Relaxed crystal structures

SrGe(PO4)2 (C2/m), relaxed in r2SCANh:
{"group": "C2/m", "cell": {"a": 7.839, "b": 5.077, "c": 7.336, "beta": 94.26}, "sites": [["Sr", "2a", 0, 0, 0], ["Ge", "2c", 0, 0, 0.5], ["P", "4i", 0.3678, 0, 0.7066], ["O", "4i", 0.2311, 0, 0.5485], ["O", "4i", 0.3089, 0, 0.8968], ["O", "8j", 0.0189, 0.252, 0.3139]]}

Sr2SnGe3(PO4)6 (Cm), relaxed in r2SCANh:
{"group": "Cm", "cell": {"a": 7.86, "b": 15.227, "c": 7.362, "beta": 94.63}, "sites": [["Sr", "4b", 0, 0.1666, 0], ["Sn", "2a", 0.4655, 0, 0.0254], ["Ge", "2a", 0.5097, 0, 0.5011], ["Ge", "4b", 0.0021, 0.1674, 0.5034], ["P", "2a", 0.1361, 0, 0.2996], ["P", "2a", 0.8768, 0, 0.7095], ["P", "4b", 0.1365, 0.3313, 0.292], ["P", "4b", 0.3719, 0.1653, 0.7044], ["O", "2a", 0.1995, 0, 0.1091], ["O", "2a", 0.2774, 0, 0.4516], ["O", "2a", 0.7386, 0, 0.552], ["O", "2a", 0.8304, 0, 0.9024], ["O", "4b", 0.0163, 0.2526, 0.3211], ["O", "4b", 0.0248, 0.0829, 0.3142], ["O", "4b", 0.0273, 0.4175, 0.3032], ["O", "4b", 0.1966, 0.323, 0.105], ["O", "4b", 0.2331, 0.168, 0.5478], ["O", "4b", 0.2715, 0.335, 0.4512], ["O", "4b", 0.3126, 0.1595, 0.8935], ["O", "4b", 0.4788, 0.2509, 0.6924], ["O", "4b", 0.4891, 0.4174, 0.6841], ["O", "4b", 0.4911, 0.0873, 0.6722]]}

Sr2SnGe3(PO4)6 (Cm), relaxed in PBEsol:
{"group": "Cm", "cell": {"a": 7.876, "b": 15.298, "c": 7.34, "beta": 94.19}, "sites": [["Sr", "4b", 0.0055, 0.1657, 0.0037], ["Sn", "2a", 0.4665, 0, 0.0093], ["Ge", "2a", 0.5118, 0, 0.494], ["Ge", "4b", 0.0015, 0.1673, 0.5059], ["P", "2a", 0.1355, 0, 0.2971], ["P", "2a", 0.8726, 0, 0.7116], ["P", "4b", 0.1387, 0.3306, 0.2907], ["P", "4b", 0.3724, 0.164, 0.7064], ["O", "2a", 0.1937, 0, 0.1023], ["O", "2a", 0.2775, 0, 0.45], ["O", "2a", 0.7423, 0, 0.5453], ["O", "2a", 0.8171, 0, 0.9038], ["O", "4b", 0.0156, 0.2521, 0.3201], ["O", "4b", 0.0232, 0.0831, 0.3141], ["O", "4b", 0.0293, 0.4173, 0.2972], ["O", "4b", 0.2023, 0.3204, 0.1029], ["O", "4b", 0.2343, 0.1675, 0.5479], ["O", "4b", 0.2695, 0.3344, 0.4557], ["O", "4b", 0.3133, 0.1552, 0.8979], ["O", "4b", 0.4788, 0.2508, 0.6988], ["O", "4b", 0.488, 0.4171, 0.6912], ["O", "4b", 0.4941, 0.0864, 0.6725]]}

Sr2MnGe3(PO4)6 (P1), relaxed in r2SCANh:
{"group": "P1", "cell": {"a": 7.858, "b": 8.585, "c": 7.212, "alpha": 91.9, "beta": 93.78, "gamma": 62.7}, "sites": [["Mn", "1a", 0.9949, 0.1023, 0.9817], ["Sr", "1a", 0.3522, 0.3404, 0.0045], ["Sr", "1a", 0.6787, 0.6764, 0.0075], ["Ge", "1a", 0.0095, -0.0111, 0.4827], ["Ge", "1a", 0.3308, 0.3339, 0.5048], ["Ge", "1a", 0.6636, 0.668, 0.507], ["P", "1a", 0.3549, 0.002, 0.7066], ["P", "1a", 0.7126, 0.3258, 0.7057], ["P", "1a", 0.0334, 0.6703, 0.7105], ["P", "1a", 0.6286, 0, 0.2881], ["P", "1a", 0.9674, 0.3343, 0.2903], ["P", "1a", 0.3092, 0.6586, 0.2879], ["O", "1a", 0.2353, -0.0029, 0.5348], ["O", "1a", 0.5653, 0.3269, 0.5604], ["O", "1a", 0.8933, 0.6681, 0.5538], ["O", "1a", 0.7749, -0.0001, 0.4367], ["O", "1a", 0.1013, 0.3318, 0.4515], ["O", "1a", 0.438, 0.6613, 0.4548], ["O", "1a", 0.2731, 0.0079, 0.8926], ["O", "1a", 0.6855, 0.3005, 0.9069], ["O", "1a", 0.9792, 0.6639, 0.9032], ["O", "1a", 0.6699, -0.0019, 0.0886], ["O", "1a", 0.0273, 0.338, 0.095], ["O", "1a", 0.3921, 0.6316, 0.1014], ["O", "1a", 0.945, 0.1626, 0.2903], ["O", "1a", 0.2665, 0.501, 0.3184], ["O", "1a", 0.5983, 0.8361, 0.3216], ["O", "1a", 0.1168, 0.8285, 0.2931], ["O", "1a", 0.4362, 0.1666, 0.3186], ["O", "1a", 0.772, 0.4954, 0.3164], ["O", "1a", 0.0643, 0.8325, 0.6784], ["O", "1a", 0.7263, 0.4995, 0.6948], ["O", "1a", 0.3883, 0.166, 0.6941], ["O", "1a", 0.9101, 0.1704, 0.6667], ["O", "1a", 0.5524, 0.8367, 0.6988], ["O", "1a", 0.2297, 0.5027, 0.6881]]}

Sr2MnGe3(PO4)6 (P-1), relaxed in r2SCANh:
{"group": "P-1", "cell": {"a": 7.842, "b": 15.244, "c": 8.3, "alpha": 72.03, "beta": 65.42, "gamma": 89.93}, "sites": [["Mn", "2i", 0.7982, 0.7814, 1.0043], ["Sr", "2i", 0.7348, 0.0933, -0.01], ["Sr", "2i", 0.749, 0.4339, 0.0018], ["Ge", "1f", 0.5, 0, 0.5], ["Ge", "2i", 0.4959, 0.334, 0.5066], ["Ge", "1g", 0, 0.5, 0.5], ["Ge", "2i", 0.0118, 0.1712, 0.487], ["P", "2i", 0.2563, 0.7955, 0.7106], ["P", "2i", 0.2624, 0.1304, 0.7087], ["P", "2i", 0.2605, 0.4616, 0.7113], ["P", "2i", 0.7652, 0.9684, 0.7139], ["P", "2i", 0.7594, 0.299, 0.712], ["P", "2i", 0.7596, 0.6329, 0.712], ["O", "2i", 0.2021, 0.8236, 0.5481], ["O", "2i", 0.2138, 0.1572, 0.5433], ["O", "2i", 0.2049, 0.4854, 0.5496], ["O", "2i", 0.7025, 0.9917, 0.5572], ["O", "2i", 0.7036, 0.3295, 0.5499], ["O", "2i", 0.7052, 0.6645, 0.549], ["O", "2i", 0.0915, 0.7695, 0.9043], ["O", "2i", 0.1024, 0.1074, 0.9043], ["O", "2i", 0.1046, 0.4452, 0.9031], ["O", "2i", 0.6142, 0.9429, 0.9117], ["O", "2i", 0.6031, 0.2523, 0.9052], ["O", "2i", 0.6019, 0.5873, 0.9031], ["O", "2i", 0.6061, 0.7871, 0.3107], ["O", "2i", 0.6117, 0.1198, 0.3161], ["O", "2i", 0.5905, 0.456, 0.3336], ["O", "2i", 0.0999, 0.946, 0.3228], ["O", "2i", 0.1354, 0.2804, 0.2882], ["O", "2i", 0.1348, 0.6124, 0.2957], ["O", "2i", 0.644, 0.6286, 0.2845], ["O", "2i", 0.6277, 0.954, 0.3015], ["O", "2i", 0.6305, 0.2873, 0.3029], ["O", "2i", 0.096, 0.7713, 0.3293], ["O", "2i", 0.1224, 0.1162, 0.2937], ["O", "2i", 0.0957, 0.4366, 0.3276]]}

Sr2CdGe3(PO4)6 (Cm), relaxed in r2SCANh:
{"group": "Cm", "cell": {"a": 7.868, "b": 15.159, "c": 7.234, "beta": 92.46}, "sites": [["Sr", "4b", 0, 0.166, 0], ["Cd", "2a", 0.4443, 0, 0.9741], ["Ge", "2a", 0.49, 0, 0.4525], ["Ge", "4b", 0.4672, 0.333, 0.5035], ["P", "2a", 0.1069, 0, 0.2815], ["P", "2a", 0.8178, 0, 0.6974], ["P", "4b", 0.1179, 0.3276, 0.2753], ["P", "4b", 0.3471, 0.1586, 0.6935], ["O", "2a", 0.1494, 0, 0.08], ["O", "2a", 0.2589, 0, 0.4163], ["O", "2a", 0.7156, 0, 0.5139], ["O", "2a", 0.7259, 0, 0.8755], ["O", "4b", 0.0177, 0.4168, 0.2606], ["O", "4b", 0.1902, 0.3074, 0.0914], ["O", "4b", 0.1956, 0.1647, 0.5567], ["O", "4b", 0.2414, 0.3328, 0.4423], ["O", "4b", 0.3053, 0.1369, 0.8904], ["O", "4b", 0.4366, 0.4175, 0.6919], ["O", "4b", 0.44, 0.2492, 0.6932], ["O", "4b", 0.4689, 0.087, 0.6309], ["O", "4b", 0.4897, 0.2465, 0.3189], ["O", "4b", 0.4982, 0.4168, 0.3142]]}

Sr2HgGe3(PO4)6 (C2/m), relaxed in r2SCANh:
{"group": "C2/m", "cell": {"a": 7.812, "b": 15.303, "c": 7.236, "beta": 91.79}, "sites": [["Sr", "4g", 0, 0.3227, 0], ["Hg", "2a", 0, 0, 0], ["Ge", "2c", 0, 0, 0.5], ["Ge", "4h", 0, 0.3348, 0.5], ["P", "4i", 0.3535, 0, 0.7098], ["P", "8j", 0.1362, 0.1668, 0.2922], ["O", "4i", 0.2294, 0, 0.5445], ["O", "4i", 0.2771, 0, 0.8999], ["O", "8j", 0.0219, 0.2488, 0.3178], ["O", "8j", 0.0232, 0.0839, 0.3111], ["O", "8j", 0.0308, 0.4177, 0.3074], ["O", "8j", 0.1981, 0.171, 0.0986], ["O", "8j", 0.23, 0.3348, 0.5505]]}

Sr2ZnGe3(PO4)6 (P1), relaxed in r2SCAN:
{"group": "P1", "cell": {"a": 8.003, "b": 8.616, "c": 7.259, "alpha": 91.45, "beta": 92.65, "gamma": 62.09}, "sites": [["Zn", "1a", 1.0075, 0.1329, 0.9853], ["Sr", "1a", 0.3728, 0.3336, 0.0073], ["Sr", "1a", 0.681, 0.68, 0.0085], ["Ge", "1a", 0.0152, 0.9867, 0.4625], ["Ge", "1a", 0.3254, 0.3358, 0.5163], ["Ge", "1a", 0.6627, 0.667, 0.5103], ["P", "1a", 0.3417, 0.0004, 0.7037], ["P", "1a", 0.7243, 0.3174, 0.7024], ["P", "1a", 0.0212, 0.6807, 0.7066], ["P", "1a", 0.623, 0.0017, 0.2848], ["P", "1a", 0.9769, 0.339, 0.2878], ["P", "1a", 0.3224, 0.6501, 0.2885], ["O", "1a", 0.2376, 0.9936, 0.5263], ["O", "1a", 0.5547, 0.3233, 0.5972], ["O", "1a", 0.885, 0.6722, 0.5543], ["O", "1a", 0.7827, 0.0021, 0.4058], ["O", "1a", 0.1013, 0.3355, 0.4519], ["O", "1a", 0.445, 0.6548, 0.4548], ["O", "1a", 0.2524, 0.0015, 0.8855], ["O", "1a", 0.7359, 0.2715, 0.9077], ["O", "1a", 0.9579, 0.6936, 0.8986], ["O", "1a", 0.635, 1.0063, 0.0794], ["O", "1a", 0.038, 0.3566, 0.0959], ["O", "1a", 0.4135, 0.6107, 0.1042], ["O", "1a", 0.9696, 0.1591, 0.2681], ["O", "1a", 0.2751, 0.4978, 0.3275], ["O", "1a", 0.6011, 0.8351, 0.3258], ["O", "1a", 0.1336, 0.8231, 0.2809], ["O", "1a", 0.4377, 0.1682, 0.3336], ["O", "1a", 0.7769, 0.4913, 0.319], ["O", "1a", 0.0606, 0.8331, 0.6553], ["O", "1a", 0.7207, 0.4995, 0.6989], ["O", "1a", 0.3692, 0.1678, 0.7028], ["O", "1a", 0.9083, 0.1806, 0.6212], ["O", "1a", 0.5412, 0.837, 0.7019], ["O", "1a", 0.2136, 0.505, 0.6968]]}

Sr2MnGe3(PO4)6 (P-1), relaxed in r2SCANh:
{"group": "P-1", "cell": {"a": 7.807, "b": 8.391, "c": 8.58, "alpha": 94.48, "beta": 116.85, "gamma": 115.96}, "sites": [["Sr", "2i", 0.3197, 0.0043, 0.6426], ["Mn", "1a", 0, 0, 0], ["Ge", "1g", 0, 0.5, 0.5], ["Ge", "2i", 0.3263, 0.4939, 0.1627], ["P", "2i", 0.1098, 0.7104, 0.237], ["P", "2i", 0.224, 0.2886, 0.4276], ["P", "2i", 0.4593, 0.7157, 0.9056], ["O", "2i", 0.0465, 0.0924, 0.3871], ["O", "2i", 0.0477, 0.678, 0.385], ["O", "2i", 0.0917, 0.3, 0.9341], ["O", "2i", 0.1317, 0.5489, 0.1771], ["O", "2i", 0.1899, 0.4469, 0.473], ["O", "2i", 0.2399, 0.29, 0.2531], ["O", "2i", 0.2551, 0.7025, 0.7329], ["O", "2i", 0.3099, 0.9068, 0.3175], ["O", "2i", 0.3276, 0.0956, 0.0236], ["O", "2i", 0.4073, 0.6929, 0.0613], ["O", "2i", 0.4519, 0.3305, 0.5953], ["O", "2i", 0.4667, 0.544, 0.8451]]}

Sr2SnGe3(PO4)6 (P-1), relaxed in r2SCANh:
{"group": "P-1", "cell": {"a": 7.909, "b": 15.187, "c": 8.491, "alpha": 73.05, "beta": 66.11, "gamma": 90.02}, "sites": [["Sn", "2i", 0.7926, 0.7768, 0.9854], ["Sr", "2i", 0.7387, 0.1006, 0.9954], ["Sr", "2i", 0.7478, 0.4364, -0.0024], ["Ge", "1f", 0.5, 0, 0.5], ["Ge", "2i", 0.5043, 0.3348, 0.4993], ["Ge", "1g", 0, 0.5, 0.5], ["Ge", "2i", 0.005, 0.169, 0.4984], ["P", "2i", 0.2632, 0.798, 0.7008], ["P", "2i", 0.2697, 0.1315, 0.7004], ["P", "2i", 0.2623, 0.4628, 0.7036], ["P", "2i", 0.7637, 0.9709, 0.7062], ["P", "2i", 0.7673, 0.3019, 0.7078], ["P", "2i", 0.7607, 0.635, 0.706], ["O", "2i", 0.2002, 0.8216, 0.5491], ["O", "2i", 0.2066, 0.1526, 0.5485], ["O", "2i", 0.2044, 0.4875, 0.5475], ["O", "2i", 0.7023, 0.9965, 0.5529], ["O", "2i", 0.7038, 0.3285, 0.5556], ["O", "2i", 0.6975, 0.6646, 0.5538], ["O", "2i", 0.1074, 0.7833, 0.8889], ["O", "2i", 0.1166, 0.1153, 0.8903], ["O", "2i", 0.1082, 0.4414, 0.8915], ["O", "2i", 0.613, 0.9353, 0.8965], ["O", "2i", 0.6244, 0.258, 0.8991], ["O", "2i", 0.6097, 0.5912, 0.8935], ["O", "2i", 0.5847, 0.788, 0.3408], ["O", "2i", 0.5939, 0.1209, 0.3334], ["O", "2i", 0.6018, 0.4532, 0.3271], ["O", "2i", 0.1213, 0.9418, 0.3087], ["O", "2i", 0.1317, 0.2762, 0.3018], ["O", "2i", 0.128, 0.6085, 0.3021], ["O", "2i", 0.6279, 0.6213, 0.3081], ["O", "2i", 0.6349, 0.9582, 0.2997], ["O", "2i", 0.642, 0.2908, 0.2978], ["O", "2i", 0.0896, 0.7686, 0.3322], ["O", "2i", 0.1033, 0.1049, 0.3216], ["O", "2i", 0.0961, 0.4347, 0.3318]]}

Sr2AgGe3(PO4)6 (P1), relaxed in r2SCANh:
{"group": "P1", "cell": {"a": 7.901, "b": 8.587, "c": 7.253, "alpha": 91.34, "beta": 93.38, "gamma": 62.66}, "sites": [["Ag", "1a", 0.9887, 0.0936, 0.9558], ["Sr", "1a", 0.347, 0.3395, 0.0087], ["Sr", "1a", 0.681, 0.679, 0.0089], ["Ge", "1a", 0.0143, 0.9854, 0.4707], ["Ge", "1a", 0.3268, 0.3339, 0.5082], ["Ge", "1a", 0.6648, 0.667, 0.5052], ["P", "1a", 0.3572, -0.0021, 0.7066], ["P", "1a", 0.7078, 0.3272, 0.7036], ["P", "1a", 0.0314, 0.672, 0.7065], ["P", "1a", 0.6266, 0.0022, 0.2871], ["P", "1a", 0.9703, 0.3376, 0.2912], ["P", "1a", 0.3148, 0.6551, 0.288], ["O", "1a", 0.2343, 0.9974, 0.5385], ["O", "1a", 0.5615, 0.3272, 0.5624], ["O", "1a", 0.8933, 0.6663, 0.5524], ["O", "1a", 0.7782, 0.0017, 0.4269], ["O", "1a", 0.0998, 0.3325, 0.4563], ["O", "1a", 0.4392, 0.6622, 0.4543], ["O", "1a", 0.2874, -0.0095, 0.8959], ["O", "1a", 0.6817, 0.2957, 0.9037], ["O", "1a", 0.9734, 0.6743, 0.8984], ["O", "1a", 0.6571, 1.0056, 0.0863], ["O", "1a", 0.0277, 0.3593, 0.1031], ["O", "1a", 0.4009, 0.623, 0.1038], ["O", "1a", 0.9546, 0.1623, 0.2877], ["O", "1a", 0.2686, 0.5006, 0.3231], ["O", "1a", 0.6028, 0.8348, 0.3211], ["O", "1a", 0.1238, 0.8261, 0.2874], ["O", "1a", 0.4355, 0.1655, 0.326], ["O", "1a", 0.7711, 0.4921, 0.3228], ["O", "1a", 0.0654, 0.8309, 0.6656], ["O", "1a", 0.7213, 0.5002, 0.697], ["O", "1a", 0.3834, 0.1661, 0.6985], ["O", "1a", 0.9055, 0.1722, 0.6616], ["O", "1a", 0.5558, 0.8367, 0.6934], ["O", "1a", 0.2264, 0.502, 0.6907]]}

Sr2CdGe3(PO4)6 (C2/c), relaxed in r2SCANh:
{"group": "I2/a", "cell": {"a": 7.865, "b": 15.152, "c": 14.432, "beta": 92.48}, "sites": [["Cd", "4e", 0.25, 0.2782, 0], ["Sr", "4e", 0.25, 0.6072, 0], ["Sr", "4e", 0.25, 0.9392, 0], ["Ge", "4d", 0.25, 0.25, 0.25], ["Ge", "8f", 0.2519, 0.5832, 0.2487], ["P", "8f", 0.6062, 0.2444, 0.8534], ["P", "8f", 0.616, 0.5807, 0.8555], ["P", "8f", 0.6142, 0.9119, 0.8538], ["O", "8f", 0.477, 0.2417, 0.7726], ["O", "8f", 0.4751, 0.5773, 0.7805], ["O", "8f", 0.4787, 0.909, 0.7754], ["O", "8f", 0.5379, 0.2556, 0.9487], ["O", "8f", 0.5626, 0.5975, 0.953], ["O", "8f", 0.5531, 0.9284, 0.9489], ["O", "8f", 0.255, 0.3461, 0.1676], ["O", "8f", 0.2675, 0.6788, 0.1635], ["O", "8f", 0.2583, 0.0134, 0.1691], ["O", "8f", 0.2894, 0.1782, 0.1451], ["O", "8f", 0.2907, 0.5098, 0.146], ["O", "8f", 0.2912, 0.8434, 0.1491]]}

Sr2MnGe3(PO4)6 (P-1), relaxed in r2SCANh:
{"group": "P-1", "cell": {"a": 7.883, "b": 15.145, "c": 8.437, "alpha": 72.11, "beta": 65.32, "gamma": 89.89}, "sites": [["Mn", "2i", 0.6992, 0.7885, 0.0342], ["Sr", "2i", 0.7582, 0.1069, 0.001], ["Sr", "2i", 0.7511, 0.4387, 0.0007], ["Ge", "1f", 0.5, 0, 0.5], ["Ge", "2i", 0.4973, 0.3358, 0.4994], ["Ge", "1g", 0, 0.5, 0.5], ["Ge", "2i", -0.0018, 0.1679, 0.4981], ["P", "2i", 0.2608, 0.7932, 0.7086], ["P", "2i", 0.2621, 0.1276, 0.7114], ["P", "2i", 0.2601, 0.4588, 0.7112], ["P", "2i", 0.7654, 0.9673, 0.7075], ["P", "2i", 0.755, 0.3038, 0.704], ["P", "2i", 0.7623, 0.637, 0.7049], ["O", "2i", 0.205, 0.8178, 0.5501], ["O", "2i", 0.1935, 0.1502, 0.5632], ["O", "2i", 0.1993, 0.4815, 0.5559], ["O", "2i", 0.6987, 0.9955, 0.5571], ["O", "2i", 0.7034, 0.3342, 0.5436], ["O", "2i", 0.7064, 0.6667, 0.5457], ["O", "2i", 0.1087, 0.7735, 0.901], ["O", "2i", 0.1176, 0.1098, 0.9087], ["O", "2i", 0.1067, 0.4449, 0.9001], ["O", "2i", 0.6139, 0.9172, 0.9028], ["O", "2i", 0.5904, 0.2573, 0.8922], ["O", "2i", 0.6057, 0.5895, 0.8937], ["O", "2i", 0.5906, 0.7905, 0.3286], ["O", "2i", 0.594, 0.123, 0.333], ["O", "2i", 0.5872, 0.4598, 0.3358], ["O", "2i", 0.1417, 0.9421, 0.2936], ["O", "2i", 0.1399, 0.2736, 0.297], ["O", "2i", 0.1467, 0.6085, 0.2937], ["O", "2i", 0.644, 0.6318, 0.2875], ["O", "2i", 0.6387, 0.9608, 0.2953], ["O", "2i", 0.6333, 0.2935, 0.2988], ["O", "2i", 0.1018, 0.7667, 0.3289], ["O", "2i", 0.0865, 0.099, 0.3364], ["O", "2i", 0.0902, 0.4316, 0.3363]]}

Sr2SnGe3(PO4)6 (P-1), relaxed in r2SCANh:
{"group": "P-1", "cell": {"a": 8.023, "b": 15.357, "c": 8.467, "alpha": 73.17, "beta": 66.15, "gamma": 89.6}, "sites": [["Ge", "2i", 0.8378, 0.7889, 0.9771], ["Sr", "2i", 0.7235, 0.1052, 0.9943], ["Sr", "2i", 0.7474, 0.4393, 0.9978], ["Ge", "1f", 0.5, 0, 0.5], ["Ge", "2i", 0.5059, 0.337, 0.5032], ["Ge", "1g", 0, 0.5, 0.5], ["Sn", "2i", 0.0105, 0.172, 0.4965], ["P", "2i", 0.2715, 0.7998, 0.6993], ["P", "2i", 0.2876, 0.1332, 0.7069], ["P", "2i", 0.2616, 0.4637, 0.704], ["P", "2i", 0.7535, 0.9697, 0.7183], ["P", "2i", 0.7617, 0.3066, 0.7173], ["P", "2i", 0.7531, 0.6314, 0.7078], ["O", "2i", 0.2138, 0.8242, 0.5457], ["O", "2i", 0.2169, 0.1506, 0.5629], ["O", "2i", 0.2012, 0.4866, 0.5496], ["O", "2i", 0.7028, 0.9929, 0.5559], ["O", "2i", 0.7036, 0.3288, 0.5603], ["O", "2i", 0.692, 0.6655, 0.5531], ["O", "2i", 0.1102, 0.7911, 0.885], ["O", "2i", 0.1355, 0.1189, 0.9003], ["O", "2i", 0.1105, 0.4439, 0.8915], ["O", "2i", 0.5997, 0.9384, 0.9035], ["O", "2i", 0.6207, 0.2661, 0.9082], ["O", "2i", 0.6026, 0.583, 0.8896], ["O", "2i", 0.5729, 0.7864, 0.3382], ["O", "2i", 0.5912, 0.1195, 0.3318], ["O", "2i", 0.6065, 0.4517, 0.3286], ["O", "2i", 0.1301, 0.946, 0.2959], ["O", "2i", 0.1475, 0.2837, 0.2866], ["O", "2i", 0.1322, 0.6046, 0.2993], ["O", "2i", 0.626, 0.6184, 0.3083], ["O", "2i", 0.624, 0.9574, 0.2945], ["O", "2i", 0.6424, 0.2896, 0.2936], ["O", "2i", 0.0978, 0.7649, 0.3138], ["O", "2i", 0.1158, 0.1072, 0.2981], ["O", "2i", 0.0963, 0.4331, 0.3375]]}

Sr2SnGe3(PO4)6 (Cc), relaxed in r2SCANh:
{"group": "Ia", "cell": {"a": 7.908, "b": 15.189, "c": 14.756, "beta": 93.97}, "sites": [["Sn", "4a", 0.2824, 0.2746, 0.9898], ["Sr", "4a", 0.2565, 0.6015, -0.0001], ["Sr", "4a", 0.2552, 0.936, 0.0008], ["Ge", "4a", 0.2459, 0.2506, 0.2484], ["Ge", "4a", 0.2491, 0.5832, 0.2489], ["Ge", "4a", 0.251, 0.5832, 0.7495], ["P", "4a", 0.6142, 0.247, 0.8501], ["P", "4a", 0.6156, 0.5787, 0.8541], ["P", "4a", 0.6146, 0.9143, 0.8511], ["P", "4a", 0.8791, 0.247, 0.1463], ["P", "4a", 0.8809, 0.5811, 0.1469], ["P", "4a", 0.8857, 0.9135, 0.1496], ["O", "4a", 0.4752, 0.2447, 0.7745], ["O", "4a", 0.4801, 0.5794, 0.7764], ["O", "4a", 0.4762, 0.9105, 0.7745], ["O", "4a", 0.0192, 0.2446, 0.2222], ["O", "4a", 0.0218, 0.577, 0.2217], ["O", "4a", 0.0221, 0.9124, 0.2276], ["O", "4a", 0.5517, 0.2611, 0.9444], ["O", "4a", 0.5581, 0.5848, 0.9487], ["O", "4a", 0.5572, 0.9292, 0.9446], ["O", "4a", 0.9252, 0.2585, 0.0504], ["O", "4a", 0.9369, 0.5967, 0.0516], ["O", "4a", 0.9466, 0.9236, 0.056], ["O", "4a", 0.2563, 0.3449, 0.1678], ["O", "4a", 0.2561, 0.6766, 0.167], ["O", "4a", 0.2638, 0.0083, 0.1652], ["O", "4a", 0.281, 0.1721, 0.1554], ["O", "4a", 0.2851, 0.5082, 0.1476], ["O", "4a", 0.2796, 0.8412, 0.1517], ["O", "4a", 0.2363, 0.3411, 0.84], ["O", "4a", 0.2389, 0.677, 0.8345], ["O", "4a", 0.2395, 0.0101, 0.8312], ["O", "4a", 0.2156, 0.1737, 0.8478], ["O", "4a", 0.2218, 0.5069, 0.8483], ["O", "4a", 0.2115, 0.8415, 0.8499]]}
